Relaxed structures: Fm-3m LiF(100) on Pnma Ca2GeO4(100)

9 cells of LiF(100) on 2 of Ca2GeO4(100), with [02-1] along [01-1]; the film is strained by +4.7% and −4.3% in the plane and +0.3% along its normal. The learned potential PET-MAD placed the film on the substrate, for up to three pairs of terminations. DFT then relaxed up to 6 Å on each side of the interface, with the rest of the substrate held and the rest of the film rigid, and the same atoms of each slab alone.

The interface (32 Ca, 81 F, 16 Ge, 81 Li and 64 O atoms), relaxed in r2SCAN+rVV10:
274
Lattice="5.2371 6.7692 0 -5.2371 6.7692 0 0 0 53.76" pbc="T T F"
Ca -2.446 8.462 7.143
Ca 2.791 8.462 7.143
O -1.52 3.599 7.525
O -1.52 6.556 7.529
O 3.717 6.556 7.529
O -1.519 10.368 7.525
Ge -2.183 5.076 8.233
Ge 3.054 5.076 8.233
O -3.9 5.077 8.432
O 1.338 5.077 8.432
O -3.752 8.459 8.837
O 1.485 8.459 8.837
Ca 0.047 3.426 9.336
Ca -5.19 6.723 9.341
Ca 0.047 6.723 9.341
Ca 0.047 10.196 9.336
O -1.42 5.074 9.862
O 3.817 5.074 9.862
O -1.231 1.692 10.349
O -1.231 8.461 10.349
Ge -2.966 8.46 10.466
Ge 2.271 8.46 10.466
O 1.502 3.083 11.216
O -3.733 7.068 11.217
O 1.504 7.068 11.217
O 1.502 9.852 11.216
Ca -2.638 5.076 11.8
Ca 2.599 5.076 11.8
Ca -0.042 1.692 12.482
Ca -0.042 8.461 12.482
O -1.132 3.677 13.123
O -1.132 6.477 13.123
O 4.105 6.477 13.123
O -1.132 10.446 13.123
O -3.851 5.077 13.932
Ge -0.36 5.077 13.893
O 1.386 5.077 13.932
Ge -0.36 11.846 13.893
O 1.111 1.692 14.459
O 1.111 8.461 14.459
Ca -2.619 3.385 14.987
Ca 2.619 3.385 14.987
Ca -2.619 6.769 14.987
Ca 2.619 6.769 14.987
O -1.111 5.077 15.515
O -1.111 11.846 15.515
O -1.386 8.461 16.042
O 3.851 8.461 16.042
Ge 0.36 1.692 16.081
Ge 0.36 8.461 16.081
O 1.132 3.092 16.851
O -4.105 7.061 16.851
O 1.132 7.061 16.851
O 1.132 9.861 16.851
Ca 0.042 5.077 17.492
Ca 0.042 11.846 17.492
Ca -2.577 8.461 18.159
Ca 2.66 8.461 18.159
O -1.487 3.677 18.8
O -1.487 6.477 18.8
O 3.75 6.477 18.8
O -1.487 10.446 18.8
Ge -2.258 5.077 19.57
O 1.232 5.077 19.609
Ge 2.979 5.077 19.57
O 1.232 11.846 19.609
O -3.729 8.461 20.136
O 1.508 8.461 20.136
Ca 0 0 20.664
Ca 0 3.385 20.664
Ca 0 6.769 20.664
Ca 0 10.154 20.664
O -1.508 5.077 21.192
O 3.729 5.077 21.192
O -1.232 1.692 21.719
O -1.232 8.461 21.719
Ge -2.979 8.461 21.758
Ge 2.258 8.461 21.758
O 1.487 3.092 22.528
O -3.75 7.061 22.528
O 1.487 7.061 22.528
O 1.487 9.861 22.528
Ca -2.66 5.077 23.169
Ca 2.577 5.077 23.169
Ca -0.025 1.704 23.84
Ca -0.028 8.476 23.837
O -1.118 6.475 24.432
O 4.129 6.479 24.42
O -1.125 10.458 24.442
O -1.134 3.675 24.466
Ge -0.357 5.079 25.192
Ge -0.354 11.853 25.197
O -3.854 5.077 25.293
O 1.382 5.092 25.297
O 1.158 1.702 25.815
O 1.17 8.537 25.794
Ca -2.599 6.799 26.304
Ca 2.661 6.855 26.253
Ca -2.583 10.128 26.318
Ca -2.596 3.394 26.409
O -1.132 5.099 26.812
O -1.17 11.877 26.794
O -1.301 1.708 27.347
O -1.33 8.435 27.27
Ge 0.431 1.693 27.446
Ge 0.391 8.493 27.402
O -4.123 6.975 28.142
O 1.185 7.072 28.103
O 1.139 3.159 28.166
O 0.997 9.942 28.215
Ca 0.134 5.145 28.57
Ca -0.103 11.904 28.693
Li 2.286 7.491 29.688
Li -3.305 6.78 29.846
Li 1.772 3.379 30.016
F -1.496 6.15 30.08
F 4.184 6.824 30.206
Li 1.037 9.721 30.171
F -1.364 10.435 30.238
F 1.77 5.542 30.342
F -0.206 3.873 30.544
Li -1.448 8.503 30.512
F 1.332 11.687 30.48
Li -0.642 1.964 30.558
F -3.36 8.432 30.629
F 2.785 9.243 30.575
Li -2.074 4.356 30.679
F 0.359 8.046 30.681
Li 3.473 5.32 30.933
Li 0.166 6.272 30.93
Li 1.04 11.639 32.443
F -0.43 2.101 32.542
Li -0.1 3.991 32.546
Li -3.603 8.555 32.515
Li 2.723 9.271 32.544
F 1.901 3.722 32.635
F -2.136 4.46 32.578
Li 0.467 7.961 32.648
F -1.561 8.229 32.601
F -1.083 11.992 32.627
F 0.107 5.971 32.687
F -3.908 6.687 32.711
Li 4.524 7.05 32.717
F 2.438 7.405 32.702
F 0.718 9.809 32.662
Li -1.294 10.113 32.714
Li 2.022 5.597 32.837
Li -1.962 6.362 32.762
Li -0.437 2.19 34.629
Li 1.872 3.68 34.645
F -0.15 4.06 34.614
Li -2.196 4.435 34.616
Li -3.94 6.707 34.647
F 0.42 7.857 34.648
F -3.636 8.587 34.641
F 2.769 9.341 34.622
Li 0.747 9.747 34.633
F -1.322 10.104 34.647
F 2.152 5.574 34.692
Li 0.101 5.961 34.673
F -1.886 6.332 34.658
F 4.499 7.08 34.655
Li 2.459 7.472 34.655
Li -1.609 8.228 34.656
F 1.014 11.607 34.67
Li -0.992 11.968 34.671
F -0.445 2.197 36.644
F 1.883 3.701 36.644
Li -0.154 4.077 36.644
F -2.19 4.454 36.644
Li 2.174 5.582 36.644
F 0.137 5.958 36.644
Li -1.9 6.334 36.644
F -3.936 6.71 36.644
Li 4.501 7.086 36.644
F 2.465 7.462 36.644
Li 0.428 7.838 36.644
F -1.609 8.214 36.644
Li -3.645 8.59 36.644
Li 2.756 9.342 36.644
F 0.719 9.718 36.644
Li -1.318 10.095 36.644
Li 1.01 11.599 36.644
F -1.027 11.975 36.644
Li -0.445 2.197 38.634
Li 1.883 3.701 38.634
F -0.154 4.077 38.634
Li -2.19 4.454 38.634
F 2.174 5.582 38.634
Li 0.137 5.958 38.634
F -1.9 6.334 38.634
Li -3.936 6.71 38.634
F 4.501 7.086 38.634
Li 2.465 7.462 38.634
F 0.428 7.838 38.634
Li -1.609 8.214 38.634
F -3.645 8.59 38.634
F 2.756 9.342 38.634
Li 0.719 9.718 38.634
F -1.318 10.095 38.634
F 1.01 11.599 38.634
Li -1.027 11.975 38.634
F -0.445 2.197 40.623
F 1.883 3.701 40.623
Li -0.154 4.077 40.623
F -2.19 4.454 40.623
Li 2.174 5.582 40.623
F 0.137 5.958 40.623
Li -1.9 6.334 40.623
F -3.936 6.71 40.623
Li 4.501 7.086 40.623
F 2.465 7.462 40.623
Li 0.428 7.838 40.623
F -1.609 8.214 40.623
Li -3.645 8.59 40.623
Li 2.756 9.342 40.623
F 0.719 9.718 40.623
Li -1.318 10.095 40.623
Li 1.01 11.599 40.623
F -1.027 11.975 40.623
Li -0.445 2.197 42.613
Li 1.883 3.701 42.613
F -0.154 4.077 42.613
Li -2.19 4.454 42.613
F 2.174 5.582 42.613
Li 0.137 5.958 42.613
F -1.9 6.334 42.613
Li -3.936 6.71 42.613
F 4.501 7.086 42.613
Li 2.465 7.462 42.613
F 0.428 7.838 42.613
Li -1.609 8.214 42.613
F -3.645 8.59 42.613
F 2.756 9.342 42.613
Li 0.719 9.718 42.613
F -1.318 10.095 42.613
F 1.01 11.599 42.613
Li -1.027 11.975 42.613
F -0.446 2.198 44.605
F 1.882 3.702 44.605
Li -0.144 4.076 44.614
F -2.192 4.454 44.605
Li 2.184 5.58 44.614
F 0.136 5.958 44.605
Li -1.89 6.332 44.614
F -3.937 6.71 44.605
Li 4.511 7.085 44.614
F 2.464 7.463 44.605
Li 0.438 7.837 44.614
F -1.61 8.215 44.605
Li -3.635 8.589 44.614
Li 2.765 9.341 44.614
F 0.718 9.719 44.605
Li -1.308 10.093 44.614
Li 1.02 11.597 44.614
F -1.028 11.975 44.605
Li -0.442 2.195 46.551
Li 1.886 3.699 46.551
F -0.152 4.078 46.634
Li -2.187 4.451 46.551
F 2.175 5.582 46.634
Li 0.14 5.955 46.551
F -1.898 6.335 46.634
Li -3.933 6.707 46.551
F 4.503 7.087 46.634
Li 2.468 7.46 46.551
F 0.43 7.839 46.634
Li -1.605 8.212 46.551
F -3.644 8.591 46.634
F 2.757 9.343 46.634
Li 0.722 9.716 46.551
F -1.316 10.095 46.634
F 1.012 11.6 46.634
Li -1.023 11.972 46.551

The strained slab of Fm-3m LiF(100) alone (81 F and 81 Li atoms), relaxed in r2SCAN+rVV10:
162
Lattice="5.2371 6.7692 0 -5.2371 6.7692 0 0 0 30.24" pbc="T T F"
F -0.153 4.077 7.134
F 2.177 5.58 7.134
F -1.898 6.332 7.134
F 4.502 7.085 7.134
F 0.428 7.837 7.134
F -3.646 8.589 7.134
F 2.757 9.341 7.134
F -1.317 10.093 7.133
F 1.011 11.598 7.133
Li -0.443 2.196 7.194
Li 1.884 3.699 7.195
Li -2.191 4.452 7.195
Li 0.136 5.957 7.196
Li -3.936 6.708 7.194
Li 2.467 7.46 7.195
Li -1.604 8.211 7.195
Li 0.717 9.718 7.195
Li -1.031 11.975 7.192
F -0.444 2.196 9.149
F 1.884 3.7 9.149
Li -0.154 4.077 9.137
F -2.19 4.453 9.149
Li 2.176 5.58 9.139
F 0.138 5.957 9.149
Li -1.9 6.332 9.137
F -3.936 6.709 9.149
Li 4.503 7.085 9.137
F 2.465 7.461 9.149
Li 0.429 7.837 9.139
F -1.608 8.213 9.149
Li -3.645 8.589 9.138
Li 2.757 9.341 9.137
F 0.719 9.718 9.149
Li -1.317 10.093 9.137
Li 1.008 11.598 9.137
F -1.026 11.974 9.15
Li -0.445 2.196 11.14
Li 1.883 3.7 11.14
F -0.154 4.077 11.14
Li -2.191 4.453 11.14
F 2.174 5.581 11.14
Li 0.137 5.957 11.14
F -1.9 6.333 11.14
Li -3.937 6.709 11.14
F 4.501 7.085 11.14
Li 2.465 7.461 11.14
F 0.428 7.837 11.14
Li -1.609 8.213 11.14
F -3.646 8.59 11.14
F 2.755 9.342 11.14
Li 0.719 9.717 11.14
F -1.318 10.094 11.14
F 1.009 11.598 11.14
Li -1.027 11.974 11.14
F -0.446 2.197 13.133
F 1.882 3.701 13.133
Li -0.155 4.077 13.133
F -2.192 4.453 13.133
Li 2.173 5.582 13.133
F 0.136 5.958 13.133
Li -1.901 6.334 13.133
F -3.937 6.71 13.133
Li 4.5 7.086 13.133
F 2.464 7.462 13.133
Li 0.427 7.838 13.133
F -1.61 8.214 13.133
Li -3.646 8.59 13.133
Li 2.755 9.342 13.133
F 0.718 9.718 13.133
Li -1.319 10.094 13.133
Li 1.009 11.599 13.133
F -1.028 11.975 13.133
Li -0.446 2.197 15.122
Li 1.882 3.701 15.122
F -0.155 4.077 15.122
Li -2.192 4.453 15.122
F 2.173 5.582 15.122
Li 0.136 5.958 15.122
F -1.901 6.334 15.122
Li -3.937 6.71 15.122
F 4.5 7.086 15.122
Li 2.464 7.462 15.122
F 0.427 7.838 15.122
Li -1.61 8.214 15.122
F -3.646 8.59 15.122
F 2.755 9.342 15.122
Li 0.718 9.718 15.122
F -1.319 10.094 15.122
F 1.009 11.599 15.122
Li -1.028 11.975 15.122
F -0.446 2.197 17.112
F 1.882 3.701 17.112
Li -0.155 4.077 17.112
F -2.192 4.453 17.112
Li 2.173 5.582 17.112
F 0.136 5.958 17.112
Li -1.901 6.334 17.112
F -3.937 6.71 17.112
Li 4.5 7.086 17.112
F 2.464 7.462 17.112
Li 0.427 7.838 17.112
F -1.61 8.214 17.112
Li -3.646 8.59 17.112
Li 2.755 9.342 17.112
F 0.718 9.718 17.112
Li -1.319 10.094 17.112
Li 1.009 11.599 17.112
F -1.028 11.975 17.112
Li -0.446 2.197 19.101
Li 1.882 3.701 19.101
F -0.155 4.077 19.101
Li -2.192 4.453 19.101
F 2.173 5.582 19.101
Li 0.136 5.958 19.101
F -1.901 6.334 19.101
Li -3.937 6.71 19.101
F 4.5 7.086 19.101
Li 2.464 7.462 19.101
F 0.427 7.838 19.101
Li -1.61 8.214 19.101
F -3.646 8.59 19.101
F 2.755 9.342 19.101
Li 0.718 9.718 19.101
F -1.319 10.094 19.101
F 1.009 11.599 19.101
Li -1.028 11.975 19.101
F -0.447 2.198 21.093
F 1.881 3.702 21.093
Li -0.145 4.076 21.102
F -2.193 4.454 21.093
Li 2.183 5.58 21.102
F 0.135 5.958 21.093
Li -1.891 6.332 21.102
F -3.938 6.71 21.093
Li 4.51 7.084 21.102
F 2.463 7.463 21.093
Li 0.437 7.837 21.102
F -1.611 8.215 21.093
Li -3.636 8.589 21.102
Li 2.764 9.341 21.102
F 0.717 9.719 21.093
Li -1.309 10.093 21.102
Li 1.019 11.597 21.102
F -1.029 11.975 21.093
Li -0.443 2.195 23.04
Li 1.885 3.699 23.04
Li -2.188 4.451 23.04
Li 0.139 5.955 23.04
Li -3.934 6.707 23.04
Li 2.467 7.46 23.04
Li -1.606 8.212 23.04
Li 0.721 9.716 23.04
Li -1.024 11.972 23.04
F -0.153 4.078 23.122
F 2.174 5.582 23.122
F -1.899 6.334 23.122
F 4.502 7.087 23.122
F 0.429 7.839 23.122
F -3.645 8.591 23.122
F 2.756 9.343 23.122
F -1.317 10.095 23.122
F 1.011 11.599 23.122
